Relaxed structures from a DFT study of atomic P adsorbed on Al-terminated γ-TiAl(110)

They can include metastable forms and reference structures, such as a clean host or a free molecule. Learned potentials proposed many of the starting structures, and made any amorphous part.

A slab (Al48PTi36), relaxed in rev-vdW-DF2 with the first 48 atoms held:
85
Lattice="12.1905 0 0 -4.0635 11.2331 0 0 0 22.5" pbc="T T F"
Al 0 1.404 6
Al 4.064 1.404 6
Al 8.127 1.404 6
Al 0 4.212 6
Al 4.064 4.212 6
Al 8.127 4.212 6
Al 0 7.021 6
Al 4.064 7.021 6
Al 8.127 7.021 6
Al 0 9.829 6
Al 4.064 9.829 6
Al 8.127 9.829 6
Ti 2.032 0 7.404
Ti 6.095 0 7.404
Ti 10.159 0 7.404
Ti 2.032 2.808 7.404
Ti 6.095 2.808 7.404
Ti 10.159 2.808 7.404
Ti -2.032 5.617 7.404
Ti 2.032 5.617 7.404
Ti 6.095 5.617 7.404
Ti -2.032 8.425 7.404
Ti 2.032 8.425 7.404
Ti 6.095 8.425 7.404
Al 0 1.404 8.808
Al 4.064 1.404 8.808
Al 8.127 1.404 8.808
Al 0 4.212 8.808
Al 4.064 4.212 8.808
Al 8.127 4.212 8.808
Al 0 7.021 8.808
Al 4.064 7.021 8.808
Al 8.127 7.021 8.808
Al 0 9.829 8.808
Al 4.064 9.829 8.808
Al 8.127 9.829 8.808
Ti 2.032 0 10.212
Ti 6.095 0 10.212
Ti 10.159 0 10.212
Ti 2.032 2.808 10.212
Ti 6.095 2.808 10.212
Ti 10.159 2.808 10.212
Ti -2.032 5.617 10.212
Ti 2.032 5.617 10.212
Ti 6.095 5.617 10.212
Ti -2.032 8.425 10.212
Ti 2.032 8.425 10.212
Ti 6.095 8.425 10.212
Al -0.002 1.397 11.631
Al 4.064 1.404 11.629
Al 8.127 1.402 11.631
Al 0.001 4.204 11.63
Al 4.063 4.222 11.63
Al 8.127 4.213 11.635
Al 0 7.021 11.629
Al 4.065 7.028 11.631
Al 8.127 7.023 11.631
Al 0 9.829 11.636
Al 4.053 9.829 11.646
Al 8.138 9.829 11.646
Ti 2.05 2.808 13.037
Ti 6.074 2.818 13.036
Ti 10.161 2.792 13.04
Ti -2.011 5.608 13.035
Ti 2.013 5.617 13.037
Ti 6.094 5.633 13.04
Ti 2.041 0.014 13.058
Ti 6.088 0.016 13.055
Ti -2.024 8.41 13.055
Ti 2.022 8.411 13.058
Ti 6.098 8.446 13.066
Ti 6.093 11.212 13.066
Al 0.028 1.421 14.348
Al 8.096 1.429 14.346
Al 4.036 7.005 14.348
Al 8.158 6.996 14.346
Al 4.065 1.416 14.36
Al -0.002 4.198 14.361
Al 4.066 4.227 14.361
Al 8.127 4.213 14.356
Al -0.001 7.009 14.36
Al 0 9.829 14.356
Al 3.863 9.832 14.471
Al 8.328 9.826 14.471
P 6.095 9.828 15.225
